Relaxed structures: I41/a SrMoO4(101) on P-62m SrAs(10-10)

3 cells of SrMoO4(101) on 2 of SrAs(10-10), with [13-1] along [1-213]; the film is strained by +2.2% and −4.4% in the plane and +1.0% along its normal. The learned potential PET-MAD placed the film on the substrate, for up to three pairs of terminations. DFT then relaxed up to 6 Å on each side of the interface, with the rest of the substrate held and the rest of the film rigid, and the same atoms of each slab alone.

The interface (48 As, 24 Mo, 96 O and 72 Sr atoms), relaxed in r2SCAN+rVV10:
240
Lattice="6.2422 8.2628 0 -6.2422 8.2628 0 0 0 60.48" pbc="T T F"
Sr -3.121 10.593 6.67
Sr 3.122 10.593 6.67
As -4.996 8.291 6.763
As -1.254 8.29 6.758
As 1.247 8.291 6.763
As 4.988 8.29 6.758
Sr 0.001 5.605 6.899
Sr 0.001 13.867 6.899
As -1.864 4.144 8.954
As 1.867 4.143 8.957
As -1.864 12.407 8.954
As 1.867 12.405 8.957
Sr -0.003 1.588 9.111
Sr -3.122 7.087 9.05
Sr 3.121 7.087 9.05
Sr -0.003 9.851 9.111
Sr 0 5.413 11.263
Sr 0 13.676 11.263
As -4.966 8.263 11.428
As -1.277 8.263 11.428
As 1.277 8.263 11.428
As 4.966 8.263 11.428
Sr -3.121 10.927 11.583
Sr 3.121 10.927 11.583
Sr -3.121 6.796 13.658
Sr 3.121 6.796 13.658
As -1.277 4.131 13.813
As 1.277 4.131 13.813
As -1.277 12.394 13.813
As 1.277 12.394 13.813
Sr 0 1.282 13.978
Sr 0 9.545 13.978
Sr 0 5.699 16.199
As -4.367 8.263 16.199
As -1.875 8.263 16.199
As 1.875 8.263 16.199
As 4.367 8.263 16.199
Sr -3.121 11.196 16.199
Sr 3.121 11.196 16.199
Sr 0 13.962 16.199
Sr 0 1.282 18.419
Sr 0 9.545 18.419
As -1.277 4.131 18.584
As 1.277 4.131 18.584
As -1.277 12.394 18.584
As 1.277 12.394 18.584
Sr -3.121 6.796 18.739
Sr 3.121 6.796 18.739
Sr -3.121 10.927 20.814
Sr 3.121 10.927 20.814
As -4.966 8.263 20.969
As -1.277 8.263 20.969
As 1.277 8.263 20.969
As 4.966 8.263 20.969
Sr 0 5.413 21.134
Sr 0 13.676 21.134
Sr 0 1.567 23.355
As -1.875 4.131 23.355
As 1.875 4.131 23.355
Sr -3.121 7.065 23.355
Sr 3.121 7.065 23.355
Sr 0 9.83 23.355
As -1.875 12.394 23.355
As 1.875 12.394 23.355
Sr 0 5.413 25.575
Sr 0 13.676 25.575
As -4.966 8.263 25.74
As -1.277 8.263 25.74
As 1.277 8.263 25.74
As 4.966 8.263 25.74
Sr -3.121 10.927 25.895
Sr 3.121 10.927 25.895
Sr -3.121 6.796 27.97
Sr 3.121 6.796 27.97
As -1.277 4.131 28.125
As 1.277 4.131 28.125
As -1.277 12.394 28.125
As 1.277 12.394 28.125
Sr 0 1.282 28.29
Sr 0 9.545 28.29
Sr 0.007 5.805 30.386
Sr -3.125 11.198 30.45
Sr -0.029 13.963 30.447
As -1.928 8.234 30.548
As 1.958 8.235 30.541
Sr 3.161 11.147 30.482
As -4.401 8.232 30.692
As 4.461 8.293 30.668
As 1.111 11.983 32.531
As -1.344 12.304 32.629
As -1.226 4.253 32.69
Sr 0.285 1.69 32.798
As 1.298 4.435 32.758
Sr -0.056 9.253 32.782
Sr -3.427 6.237 33.145
Sr 3.211 6.761 33.197
O 1.154 7.743 34.701
O 3.499 8.934 35.01
O 1.268 1.825 35.19
Sr -0.206 5.673 35.203
O 1.592 13.545 35.338
Sr -0.302 11.889 35.362
O -2.4 6.755 35.514
O -2.768 11.931 35.634
O -1.47 9.498 35.899
O 4.636 6.335 35.955
Mo 2.06 8.635 36.014
Sr 5.652 8.649 36.022
Mo 2.075 2.978 36.349
O -1.704 3.876 36.253
O 1.349 10.194 36.435
Mo -3.759 6.184 36.544
O 1.089 4.415 36.817
O -4.897 7.511 36.848
O 0.116 7.629 37.208
O 2.729 7.826 37.46
Mo -1.229 8.787 37.472
O -0.026 2.049 37.6
O -0.113 12.978 37.579
Mo -1.379 14.198 37.665
Mo -1.268 3.321 37.835
O -3.527 10.475 37.846
O -3.474 5.183 38.008
O -2.558 7.809 38.186
O 3.506 5.159 38.486
O 5.378 7.444 38.504
O 3.617 10.659 38.516
O -0.732 10.059 38.619
O -0.763 4.659 38.898
Sr 1.275 6.047 38.869
Sr 1.345 11.492 38.902
Sr -4.88 8.739 39.007
Sr -2.357 11.478 40.069
Sr -2.351 6.048 40.17
O -0.3 7.515 40.242
Sr 3.891 8.766 40.157
O -0.306 1.962 40.293
O -0.319 13.02 40.263
O 1.594 4.08 40.642
O -4.648 6.834 40.642
O 1.594 9.588 40.642
O 2.464 6.791 41.045
O -3.778 9.545 41.045
O 2.464 12.299 41.045
Mo 0.227 3.247 41.397
Mo 0.227 8.755 41.397
Mo 0.227 14.264 41.397
O -0.981 4.518 41.691
O 5.261 7.272 41.691
O -0.981 10.026 41.691
O -2.158 7.543 42.314
O 4.084 10.297 42.314
O -2.158 13.051 42.314
Mo 2.871 6.053 42.61
Mo -3.371 8.807 42.61
Mo 2.871 11.561 42.61
O 0.634 2.506 42.961
O 0.634 8.015 42.961
O 0.634 13.524 42.961
O 1.505 5.217 43.367
O -4.737 7.972 43.367
O 1.505 10.726 43.367
O -2.87 4.571 43.747
O 3.372 7.325 43.747
O -2.87 10.079 43.747
Sr -0.805 6.022 43.856
Sr 5.437 8.776 43.856
Sr -0.805 11.53 43.856
Sr 1.775 3.278 45.106
Sr -4.467 6.032 45.106
Sr 1.775 8.786 45.106
O -2.401 7.486 45.212
O 3.841 10.24 45.212
O -2.401 12.994 45.212
O -0.535 4.08 45.599
O -0.535 9.588 45.599
O -0.535 15.097 45.599
O 0.336 1.282 46.003
O 0.336 6.791 46.003
O 0.336 12.299 46.003
Mo -1.901 3.247 46.354
Mo 4.341 6.001 46.354
Mo -1.902 8.755 46.354
O -3.109 4.518 46.649
O 3.133 7.272 46.649
O -3.109 10.026 46.649
O 1.956 4.788 47.272
O -4.286 7.543 47.272
O 1.956 10.297 47.272
Mo 0.742 6.053 47.567
Mo -5.5 8.807 47.567
Mo 0.742 11.561 47.567
O -1.495 2.506 47.919
O -1.495 8.015 47.919
O -1.495 13.524 47.919
O -0.623 5.217 48.325
O 5.619 7.972 48.325
O -0.623 10.726 48.325
O 1.243 1.816 48.705
O 1.243 7.325 48.705
O 1.243 12.834 48.705
Sr -2.934 6.022 48.814
Sr 3.308 8.776 48.814
Sr -2.934 11.53 48.814
Sr -0.372 3.287 50.035
Sr -0.372 8.795 50.035
Sr -0.372 14.304 50.035
O 1.693 4.73 50.175
O -4.549 7.484 50.175
O 1.693 10.238 50.175
O -2.64 4.104 50.546
O 3.602 6.858 50.546
O -2.64 9.613 50.546
O -1.788 6.886 51.049
O 4.455 9.64 51.049
O -1.788 12.394 51.049
Mo 2.225 6.018 51.281
Mo -4.017 8.773 51.281
Mo 2.225 11.527 51.281
O 1.009 1.794 51.54
O 1.009 7.302 51.54
O 1.009 12.811 51.54
O -0.281 4.699 52.263
O -0.281 10.208 52.263
O -0.281 15.716 52.263
Mo -1.385 6.07 52.588
Mo 4.858 8.824 52.588
Mo -1.385 11.578 52.588
O 2.532 5.307 52.852
O -3.71 8.061 52.852
O 2.532 10.815 52.852
O -2.793 5.355 53.35
O 3.449 8.109 53.35
O -2.793 10.863 53.35
Sr 1.17 3.246 53.495
Sr 1.17 8.754 53.495
Sr 1.17 14.263 53.495
O -0.646 1.615 53.791
O -0.646 7.124 53.791
O -0.646 12.632 53.791

The strained slab of I41/a SrMoO4(101) alone (24 Mo, 96 O and 24 Sr atoms), relaxed in r2SCAN+rVV10:
144
Lattice="6.2422 8.2628 0 -6.2422 8.2628 0 0 0 32" pbc="T T F"
O 1.614 2.168 6.691
O 1.613 7.676 6.691
O 1.613 13.185 6.691
Sr -0.194 0.526 6.982
Sr -0.194 6.034 6.982
Sr -0.194 11.543 6.982
O -2.475 6.671 7.144
O 3.767 9.425 7.144
O -2.475 12.18 7.144
O -1.556 3.962 7.624
O 4.687 6.716 7.624
O -1.556 9.471 7.624
Mo 2.353 3.212 7.902
Mo -3.89 5.966 7.902
Mo 2.352 8.72 7.902
O 1.255 4.587 8.23
O -4.987 7.341 8.23
O 1.255 10.095 8.23
O -0.034 1.976 8.945
O -0.034 7.484 8.945
O -0.034 12.993 8.945
Mo -1.249 3.262 9.199
Mo -1.249 8.771 9.199
Mo -1.249 14.279 9.199
O -3.483 5.144 9.437
O 2.759 7.898 9.437
O -3.483 10.652 9.437
O 3.609 5.177 9.926
O -2.633 7.932 9.926
O 3.609 10.686 9.926
O -0.715 4.554 10.302
O -0.715 10.063 10.302
O -0.715 15.571 10.302
Sr 1.344 6 10.463
Sr -4.899 8.755 10.463
Sr 1.344 11.509 10.463
Sr -2.333 6.005 11.639
Sr 3.909 8.759 11.639
Sr -2.333 11.514 11.639
O -0.284 1.979 11.792
O -0.284 7.487 11.792
O -0.284 12.996 11.792
O 1.613 4.074 12.166
O -4.63 6.828 12.166
O 1.613 9.582 12.166
O 2.483 6.785 12.57
O -3.759 9.539 12.57
O 2.483 12.294 12.57
Mo 0.246 3.241 12.921
Mo 0.246 8.749 12.921
Mo 0.246 14.258 12.921
O -0.962 4.512 13.216
O 5.28 7.266 13.216
O -0.962 10.02 13.216
O -2.139 7.537 13.839
O 4.103 10.291 13.839
O -2.139 13.046 13.839
Mo 2.89 6.047 14.134
Mo -3.353 8.801 14.134
Mo 2.89 11.555 14.134
O 0.652 2.501 14.486
O 0.652 8.009 14.486
O 0.652 13.518 14.486
O 1.524 5.212 14.892
O -4.718 7.966 14.892
O 1.524 10.72 14.892
O -2.852 4.565 15.272
O 3.391 7.319 15.272
O -2.852 10.073 15.272
Sr -0.786 6.016 15.381
Sr 5.456 8.77 15.381
Sr -0.787 11.525 15.381
Sr 1.794 3.272 16.631
Sr -4.448 6.026 16.631
Sr 1.794 8.781 16.631
O -2.382 7.48 16.737
O 3.86 10.234 16.737
O -2.382 12.989 16.737
O -0.516 4.074 17.124
O -0.516 9.582 17.124
O -0.516 15.091 17.124
O 0.355 1.276 17.527
O 0.355 6.785 17.527
O 0.355 12.294 17.527
Mo -1.883 3.241 17.879
Mo 4.36 5.995 17.879
Mo -1.883 8.749 17.879
O -3.09 4.512 18.174
O 3.152 7.266 18.174
O -3.09 10.02 18.174
O 1.975 4.783 18.796
O -4.267 7.537 18.796
O 1.975 10.291 18.796
Mo 0.761 6.047 19.092
Mo -5.481 8.801 19.092
Mo 0.761 11.555 19.092
O -1.476 2.501 19.443
O -1.476 8.009 19.443
O -1.476 13.518 19.443
O -0.604 5.212 19.85
O 5.638 7.966 19.85
O -0.604 10.72 19.85
O 1.262 1.811 20.23
O 1.262 7.319 20.23
O 1.262 12.828 20.23
Sr -2.915 6.016 20.339
Sr 3.327 8.77 20.339
Sr -2.915 11.525 20.339
Sr -0.353 3.281 21.559
Sr -0.353 8.79 21.559
Sr -0.353 14.298 21.559
O 1.712 4.724 21.699
O -4.53 7.478 21.699
O 1.712 10.233 21.699
O -2.621 4.098 22.07
O 3.621 6.852 22.07
O -2.621 9.607 22.07
O -1.769 6.88 22.574
O 4.474 9.634 22.574
O -1.769 12.389 22.574
Mo 2.244 6.013 22.805
Mo -3.998 8.767 22.805
Mo 2.244 11.521 22.805
O 1.028 1.788 23.064
O 1.028 7.296 23.064
O 1.028 12.805 23.064
O -0.262 4.694 23.787
O -0.262 10.202 23.787
O -0.262 15.711 23.787
Mo -1.366 6.064 24.113
Mo 4.876 8.819 24.113
Mo -1.366 11.573 24.113
O 2.551 5.301 24.377
O -3.691 8.055 24.377
O 2.551 10.81 24.377
O -2.774 5.349 24.875
O 3.468 8.103 24.875
O -2.774 10.858 24.875
Sr 1.189 3.24 25.02
Sr 1.189 8.748 25.02
Sr 1.189 14.257 25.02
O -0.627 1.609 25.316
O -0.627 7.118 25.316
O -0.627 12.627 25.316
